Relaxed structures from a DFT study of OH adsorbed on Ni/Si-terminated NiSi(111)

They can include metastable forms and reference structures, such as a clean host or a free molecule. Learned potentials proposed many of the starting structures, and made any amorphous part.

A slab (HNi42OSi48), relaxed in rev-vdW-DF2 with the first 51 atoms held:
92
Lattice="12.2077 0 0 -3.6401 9.4845 0 0 0 22.5" pbc="T T F"
Si 10.925 0.632 6
Si 5.643 3.794 6
Si 0.36 6.955 6
Ni 10.224 2.833 6.214
Ni 4.942 5.995 6.214
Ni -0.341 9.156 6.214
Si 5.426 0.475 6.349
Si 0.144 3.637 6.349
Si 7.069 6.798 6.349
Si 1.746 1.488 6.425
Si 8.671 4.65 6.425
Si 3.389 7.811 6.425
Ni 3.874 2.291 6.56
Ni -1.409 5.453 6.56
Ni 5.516 8.614 6.56
Si 8.455 1.331 6.774
Si 3.172 4.492 6.774
Si -2.11 7.654 6.774
Ni 6.365 2.25 7.511
Ni 1.083 5.412 7.511
Ni 8.008 8.573 7.511
Ni -0.119 1.743 7.78
Ni 6.806 4.905 7.78
Ni 1.523 8.066 7.78
Si 9.998 2.662 8.517
Si 4.716 5.824 8.517
Si -0.567 8.985 8.517
Ni 2.372 1.702 8.731
Ni 9.297 4.863 8.731
Ni 4.015 8.025 8.731
Si 6.102 0.357 8.942
Si 4.499 2.505 8.866
Si 0.82 3.518 8.942
Si -0.783 5.667 8.866
Si 7.745 6.68 8.942
Si 6.142 8.828 8.866
Ni 8.229 1.16 9.077
Ni 2.947 4.321 9.077
Ni -2.336 7.483 9.077
Si 0.603 0.2 9.291
Si 7.528 3.361 9.291
Si 2.246 6.522 9.291
Ni 10.721 1.119 10.028
Ni 5.438 4.28 10.028
Ni 0.156 7.441 10.028
Ni 4.236 0.612 10.297
Ni -1.046 3.773 10.297
Ni 5.879 6.934 10.297
Si 2.147 1.531 11.033
Si 9.072 4.692 11.033
Si 3.789 7.854 11.033
Ni 1.44 3.715 11.231
Ni 8.367 6.88 11.228
Ni 6.705 0.565 11.264
Si 8.856 1.336 11.418
Si 3.575 4.511 11.411
Si -1.7 7.671 11.427
Si 5.168 2.382 11.458
Si -0.114 5.528 11.486
Si 6.811 8.689 11.498
Ni 0.385 0.002 11.573
Ni 7.308 3.167 11.572
Ni 2.022 6.328 11.573
Si -0.32 2.22 11.795
Si 6.609 5.388 11.793
Si 1.325 8.54 11.767
Ni 9.764 3.134 12.541
Ni 4.486 6.3 12.543
Ni -0.801 9.463 12.595
Ni 3.289 2.618 12.833
Ni -1.998 5.772 12.859
Ni 4.915 8.937 12.865
Si 1.277 3.421 13.638
Si 8.199 6.618 13.633
Si 6.516 0.275 13.664
Ni 5.721 2.514 13.675
Ni 0.452 5.666 13.708
Ni 7.36 8.849 13.723
Si 0.921 0.066 13.937
Si 7.851 3.194 13.931
Si 2.583 6.352 13.929
Ni 1.141 8.166 13.936
Si 9.488 1.237 14.032
Ni -0.517 1.866 13.988
Si 4.226 4.384 14.016
Ni 6.43 5.023 13.983
Si -1.064 7.547 14.02
Si -1.079 4.068 14.227
Si 5.84 7.228 14.239
Si 4.14 0.958 14.279
O 3.701 1.1 15.877
H 3.724 0.288 16.411

A slab (HNi42OSi48), relaxed in rev-vdW-DF2 with the first 51 atoms held:
92
Lattice="12.2077 0 0 -3.6401 9.4845 0 0 0 22.5" pbc="T T F"
Si 10.925 0.632 6
Si 5.643 3.794 6
Si 0.36 6.955 6
Ni 10.224 2.833 6.214
Ni 4.942 5.995 6.214
Ni -0.341 9.156 6.214
Si 5.426 0.475 6.349
Si 0.144 3.637 6.349
Si 7.069 6.798 6.349
Si 1.746 1.488 6.425
Si 8.671 4.65 6.425
Si 3.389 7.811 6.425
Ni 3.874 2.291 6.56
Ni -1.409 5.453 6.56
Ni 5.516 8.614 6.56
Si 8.455 1.331 6.774
Si 3.172 4.492 6.774
Si -2.11 7.654 6.774
Ni 6.365 2.25 7.511
Ni 1.083 5.412 7.511
Ni 8.008 8.573 7.511
Ni -0.119 1.743 7.78
Ni 6.806 4.905 7.78
Ni 1.523 8.066 7.78
Si 9.998 2.662 8.517
Si 4.716 5.824 8.517
Si -0.567 8.985 8.517
Ni 2.372 1.702 8.731
Ni 9.297 4.863 8.731
Ni 4.015 8.025 8.731
Si 6.102 0.357 8.942
Si 4.499 2.505 8.866
Si 0.82 3.518 8.942
Si -0.783 5.667 8.866
Si 7.745 6.68 8.942
Si 6.142 8.828 8.866
Ni 8.229 1.16 9.077
Ni 2.947 4.321 9.077
Ni -2.336 7.483 9.077
Si 0.603 0.2 9.291
Si 7.528 3.361 9.291
Si 2.246 6.522 9.291
Ni 10.721 1.119 10.028
Ni 5.438 4.28 10.028
Ni 0.156 7.441 10.028
Ni 4.236 0.612 10.297
Ni -1.046 3.773 10.297
Ni 5.879 6.934 10.297
Si 2.147 1.531 11.033
Si 9.072 4.692 11.033
Si 3.789 7.854 11.033
Ni 6.722 0.554 11.226
Ni 1.443 3.72 11.228
Ni 8.347 6.888 11.263
Si 8.858 1.353 11.406
Si 3.584 4.515 11.427
Si -1.709 7.66 11.417
Si 5.17 2.366 11.486
Si -0.111 5.529 11.499
Si 6.81 8.705 11.457
Ni 0.382 0.007 11.575
Ni 7.306 3.164 11.569
Ni 2.031 6.327 11.576
Si -0.315 2.228 11.793
Si 6.605 5.377 11.766
Si 1.323 8.545 11.796
Ni 9.769 3.139 12.544
Ni -0.801 9.457 12.54
Ni 4.477 6.306 12.622
Ni 4.928 8.95 12.821
Ni 3.283 2.606 12.853
Ni -2.009 5.776 12.864
Si 6.556 0.268 13.631
Si 1.275 3.46 13.633
Ni 5.729 2.508 13.712
Ni 0.434 5.691 13.726
Si 8.158 6.596 13.658
Ni 7.364 8.84 13.679
Si 0.929 0.034 13.933
Si 7.861 3.193 13.928
Ni 6.423 5.006 13.933
Si 2.558 6.395 13.947
Si 9.507 1.227 14.013
Ni -0.494 1.862 13.984
Si 4.214 4.376 14.011
Si -1.078 7.562 14.031
Ni 1.123 8.194 13.989
Si 4.199 0.909 14.232
Si -1.085 4.068 14.242
Si 5.786 7.295 14.269
O 5.323 7.278 15.869
H 5.821 7.859 16.468

A slab (HNi42OSi48), relaxed in rev-vdW-DF2 with the first 51 atoms held:
92
Lattice="12.2077 0 0 -3.6401 9.4845 0 0 0 22.5" pbc="T T F"
Si 10.925 0.632 6
Si 5.643 3.794 6
Si 0.36 6.955 6
Ni 10.224 2.833 6.214
Ni 4.942 5.995 6.214
Ni -0.341 9.156 6.214
Si 5.426 0.475 6.349
Si 0.144 3.637 6.349
Si 7.069 6.798 6.349
Si 1.746 1.488 6.425
Si 8.671 4.65 6.425
Si 3.389 7.811 6.425
Ni 3.874 2.291 6.56
Ni -1.409 5.453 6.56
Ni 5.516 8.614 6.56
Si 8.455 1.331 6.774
Si 3.172 4.492 6.774
Si -2.11 7.654 6.774
Ni 6.365 2.25 7.511
Ni 1.083 5.412 7.511
Ni 8.008 8.573 7.511
Ni -0.119 1.743 7.78
Ni 6.806 4.905 7.78
Ni 1.523 8.066 7.78
Si 9.998 2.662 8.517
Si 4.716 5.824 8.517
Si -0.567 8.985 8.517
Ni 2.372 1.702 8.731
Ni 9.297 4.863 8.731
Ni 4.015 8.025 8.731
Si 6.102 0.357 8.942
Si 4.499 2.505 8.866
Si 0.82 3.518 8.942
Si -0.783 5.667 8.866
Si 7.745 6.68 8.942
Si 6.142 8.828 8.866
Ni 8.229 1.16 9.077
Ni 2.947 4.321 9.077
Ni -2.336 7.483 9.077
Si 0.603 0.2 9.291
Si 7.528 3.361 9.291
Si 2.246 6.522 9.291
Ni 10.721 1.119 10.028
Ni 5.438 4.28 10.028
Ni 0.156 7.441 10.028
Ni 4.236 0.612 10.297
Ni -1.046 3.773 10.297
Ni 5.879 6.934 10.297
Si 2.147 1.531 11.033
Si 9.072 4.692 11.033
Si 3.789 7.854 11.033
Ni 6.723 0.554 11.23
Ni 1.441 3.718 11.228
Ni 8.347 6.888 11.264
Si 8.858 1.35 11.41
Si 3.582 4.509 11.427
Si -1.709 7.659 11.418
Si 5.169 2.366 11.486
Si -0.114 5.527 11.498
Si 6.81 8.705 11.458
Ni 0.383 0.005 11.572
Ni 7.305 3.166 11.573
Ni 2.027 6.325 11.573
Si -0.316 2.226 11.793
Si 6.607 5.379 11.767
Si 1.322 8.543 11.795
Ni 9.769 3.138 12.543
Ni -0.801 9.457 12.541
Ni 4.482 6.301 12.594
Ni 4.931 8.941 12.832
Ni 3.285 2.611 12.859
Ni -2.01 5.776 12.865
Si 6.56 0.259 13.638
Si 1.273 3.456 13.633
Ni 5.734 2.504 13.708
Ni 0.435 5.687 13.723
Si 8.158 6.597 13.664
Ni 7.363 8.837 13.675
Si 0.926 0.032 13.931
Si 7.866 3.191 13.929
Ni 6.424 5.004 13.937
Si 2.563 6.388 13.937
Si 9.508 1.222 14.016
Ni -0.495 1.861 13.983
Si 4.218 4.386 14.021
Si -1.077 7.56 14.033
Ni 1.125 8.189 13.988
Si 4.204 0.906 14.227
Si -1.085 4.066 14.239
Si 5.781 7.28 14.278
O 5.335 7.421 15.875
H 5.367 6.612 16.412

A slab (HNi42OSi48), relaxed in rev-vdW-DF2 with the first 51 atoms held:
92
Lattice="12.2077 0 0 -3.6401 9.4845 0 0 0 22.5" pbc="T T F"
Si 10.925 0.632 6
Si 5.643 3.794 6
Si 0.36 6.955 6
Ni 10.224 2.833 6.214
Ni 4.942 5.995 6.214
Ni -0.341 9.156 6.214
Si 5.426 0.475 6.349
Si 0.144 3.637 6.349
Si 7.069 6.798 6.349
Si 1.746 1.488 6.425
Si 8.671 4.65 6.425
Si 3.389 7.811 6.425
Ni 3.874 2.291 6.56
Ni -1.409 5.453 6.56
Ni 5.516 8.614 6.56
Si 8.455 1.331 6.774
Si 3.172 4.492 6.774
Si -2.11 7.654 6.774
Ni 6.365 2.25 7.511
Ni 1.083 5.412 7.511
Ni 8.008 8.573 7.511
Ni -0.119 1.743 7.78
Ni 6.806 4.905 7.78
Ni 1.523 8.066 7.78
Si 9.998 2.662 8.517
Si 4.716 5.824 8.517
Si -0.567 8.985 8.517
Ni 2.372 1.702 8.731
Ni 9.297 4.863 8.731
Ni 4.015 8.025 8.731
Si 6.102 0.357 8.942
Si 4.499 2.505 8.866
Si 0.82 3.518 8.942
Si -0.783 5.667 8.866
Si 7.745 6.68 8.942
Si 6.142 8.828 8.866
Ni 8.229 1.16 9.077
Ni 2.947 4.321 9.077
Ni -2.336 7.483 9.077
Si 0.603 0.2 9.291
Si 7.528 3.361 9.291
Si 2.246 6.522 9.291
Ni 10.721 1.119 10.028
Ni 5.438 4.28 10.028
Ni 0.156 7.441 10.028
Ni 4.236 0.612 10.297
Ni -1.046 3.773 10.297
Ni 5.879 6.934 10.297
Si 2.147 1.531 11.033
Si 9.072 4.692 11.033
Si 3.789 7.854 11.033
Ni 1.44 3.716 11.226
Ni 8.368 6.881 11.228
Ni 6.705 0.566 11.264
Si 8.856 1.337 11.417
Si 3.575 4.514 11.406
Si -1.698 7.676 11.426
Si 5.168 2.382 11.457
Si -0.113 5.528 11.486
Si 6.813 8.69 11.499
Ni 0.388 0.004 11.577
Ni 7.307 3.168 11.575
Ni 2.023 6.325 11.569
Si -0.32 2.222 11.795
Si 6.61 5.389 11.793
Si 1.322 8.539 11.767
Ni 9.764 3.134 12.54
Ni 4.487 6.301 12.543
Ni -0.806 9.467 12.622
Ni 3.285 2.627 12.821
Ni -2 5.767 12.853
Ni 4.916 8.938 12.864
Si 1.273 3.428 13.631
Si 8.2 6.622 13.633
Si 6.516 0.274 13.66
Ni 5.721 2.518 13.679
Ni 0.447 5.669 13.711
Ni 7.358 8.852 13.726
Si 0.915 0.072 13.947
Si 7.854 3.196 13.933
Si 2.579 6.354 13.928
Ni 1.142 8.167 13.933
Si 9.486 1.239 14.031
Ni -0.52 1.87 13.988
Si 4.226 4.389 14.011
Ni 6.433 5.024 13.984
Si -1.069 7.537 14.01
Si -1.084 4.07 14.232
Si 5.84 7.229 14.242
Si 4.143 0.974 14.268
O 3.675 0.95 15.867
H 4.171 1.524 16.473
